Relaxed crystal structures

BaCa2Si3O9 (P-1), relaxed in r2SCAN:
{"group": "P-1", "cell": {"a": 6.693, "b": 6.759, "c": 9.622, "alpha": 88.28, "beta": 69.79, "gamma": 77.73}, "sites": [["Ba", "2i", 0.1691, 0.4515, 0.1514], ["Ca", "2i", 0.2261, 0.9379, 0.8277], ["Ca", "2i", 0.2749, 0.2208, 0.4891], ["Si", "2i", 0.2306, 0.7351, 0.4809], ["Si", "2i", 0.2917, 0.9413, 0.1951], ["Si", "2i", 0.3766, 0.4036, 0.7764], ["O", "2i", 0.0385, 0.6407, 0.5866], ["O", "2i", 0.138, 0.8618, 0.3548], ["O", "2i", 0.1534, 0.0087, 0.0892], ["O", "2i", 0.2275, 0.601, 0.8755], ["O", "2i", 0.2337, 0.2669, 0.7366], ["O", "2i", 0.337, 0.8729, 0.5557], ["O", "2i", 0.4001, 0.1134, 0.2328], ["O", "2i", 0.4252, 0.5454, 0.3722], ["O", "2i", 0.4826, 0.7298, 0.1242]]}
